Relaxed point defects in ZrTa2C3 (C2/m)

Each is one defect in a periodic cell, named by the atoms that it adds and removes. Nearby atoms may have rearranged, and its site needn't be the most stable one. Unless it was free, the lattice is the bulk crystal's, which may come from another functional.

One C vacancy (C35Ta24Zr12), relaxed in r2SCAN:
71
Lattice="0 9.6142 0 -6.4747 -4.8071 -5.2502 -3.6974 0 10.4978" pbc="T T T"
C -5.57 -3.23 -3.886
C -5.524 -0.009 -3.864
C -5.561 3.231 -3.893
Ta -4.55 -1.619 -2.67
Ta -4.642 1.592 -2.601
Ta -7.37 3.188 -2.611
Ta -4.658 4.824 -2.602
C -3.739 -0.015 -1.359
C -3.677 3.237 -1.37
C -6.508 4.817 -1.367
C -3.682 6.389 -1.355
C -6.457 1.553 -1.348
Ta -8.305 -4.788 -0.035
Zr -8.31 1.595 -0.014
Zr -2.769 1.613 -0.021
Zr -5.564 3.216 -0.009
Zr -0.011 3.203 0.029
Ta -2.774 4.802 -0.028
Zr -5.527 6.377 0.033
Zr -2.777 8.012 0.017
Ta -5.498 0.088 0.081
C -7.416 -3.231 1.349
C -4.645 -1.571 1.352
C -7.363 0.004 1.364
C -1.81 0.002 1.367
C -4.643 1.577 1.354
C -7.426 3.237 1.358
C -1.861 3.229 1.366
C -4.598 4.821 1.356
C -1.856 6.365 1.363
Ta -9.244 -3.2 2.62
Ta -6.461 -1.613 2.603
Ta -9.238 0 2.621
Ta -3.713 -0.014 2.642
Ta -0.979 1.51 2.566
Ta -6.493 1.596 2.633
Ta -3.691 3.182 2.607
Ta -6.497 4.82 2.626
Ta -0.981 4.871 2.579
Ta -3.709 6.429 2.634
C -8.305 -1.571 3.894
C -5.588 0.001 3.884
C -8.305 1.583 3.894
C -2.756 1.584 3.888
C -5.533 3.238 3.89
C -8.355 4.8 3.877
C -2.808 4.802 3.875
C -5.536 6.381 3.893
C -2.767 8.042 3.904
Ta -10.151 -4.792 5.231
Zr -10.157 1.593 5.243
Zr -4.616 1.594 5.24
Ta -4.603 4.812 5.22
Zr -7.405 6.403 5.248
Zr -4.644 -1.601 5.269
Ta -7.406 0.001 5.252
Zr -7.398 3.206 5.263
Zr -1.884 3.206 5.285
C -6.501 -1.579 6.619
C -3.661 -0.005 6.622
C -6.489 1.574 6.606
C -3.703 3.235 6.581
C -6.431 4.803 6.617
C -3.711 6.382 6.605
Ta -5.57 0.006 7.889
Ta -5.519 3.196 7.858
Ta -5.559 6.401 7.881
Ta -2.771 8.003 7.867
C -4.599 1.574 9.14
C -4.651 4.806 9.126
C -4.601 8.039 9.139
